Relaxed crystal structures

Mn2GaCr3Se8 (R-3m), relaxed in r2SCAN:
{"group": "R-3m", "cell": {"a": 7.552, "c": 18.51}, "sites": [["Mn", "6c", 0, 0, 0.3757], ["Ga", "3a", 0, 0, 0], ["Cr", "9d", 0.5, 0, 0.5], ["Se", "6c", 0, 0, 0.2387], ["Se", "18h", 0.1536, 0.8464, 0.0881]]}

MnSe (Fm-3m), relaxed in r2SCAN:
{"group": "Fm-3m", "cell": {"a": 5.422}, "sites": [["Mn", "4a", 0, 0, 0], ["Se", "4b", 0.5, 0.5, 0.5]]}

MnSe (Fm-3m), relaxed in r2SCAN+U:
{"group": "Fm-3m", "cell": {"a": 5.473}, "sites": [["Mn", "4a", 0, 0, 0], ["Se", "4b", 0.5, 0.5, 0.5]]}

GaCrSe2 (R-3m), relaxed in r2SCAN:
{"group": "R-3m", "cell": {"a": 3.787, "c": 19.931}, "sites": [["Ga", "3a", 0, 0, 0], ["Cr", "3b", 0, 0, 0.5], ["Se", "6c", 0, 0, 0.2364]]}

GaCr5Se8 (C2/m), relaxed in r2SCAN:
{"group": "C2/m", "cell": {"a": 19.004, "b": 3.655, "c": 8.99, "beta": 105.99}, "sites": [["Ga", "2a", 0, 0, 0], ["Cr", "2d", 0, 0.5, 0.5], ["Cr", "4i", 0.7957, 0, 0.1659], ["Cr", "4i", 0.1564, 0, 0.4683], ["Se", "4i", 0.58, 0, 0.3132], ["Se", "4i", 0.3305, 0, 0.0107], ["Se", "4i", 0.2628, 0, 0.3461], ["Se", "4i", 0.9231, 0, 0.3507]]}

MnSe2 (Pa-3), relaxed in r2SCAN:
{"group": "Pa-3", "cell": {"a": 6.407}, "sites": [["Mn", "4a", 0, 0, 0], ["Se", "8c", 0.3924, 0.3924, 0.3924]]}

Cr3Ga (Fm-3m), relaxed in r2SCAN:
{"group": "Fm-3m", "cell": {"a": 6.009}, "sites": [["Ga", "4a", 0, 0, 0], ["Cr", "4b", 0.5, 0.5, 0.5], ["Cr", "8c", 0.25, 0.25, 0.25]]}

MnCrSe2 (C2/m), relaxed in r2SCAN:
{"group": "C2/m", "cell": {"a": 6.973, "b": 3.661, "c": 6.244, "beta": 96.62}, "sites": [["Cr", "2a", 0, 0, 0], ["Mn", "2c", 0, 0, 0.5], ["Se", "4i", 0.656, 0, 0.2516]]}

MnSe (P63/mmc), relaxed in r2SCAN:
{"group": "P6_3/mmc", "cell": {"a": 3.826, "c": 12.52}, "sites": [["Mn", "4f", "1/3", "2/3", 0.1248], ["Se", "2a", 0, 0, 0], ["Se", "2d", "1/3", "2/3", 0.75]]}
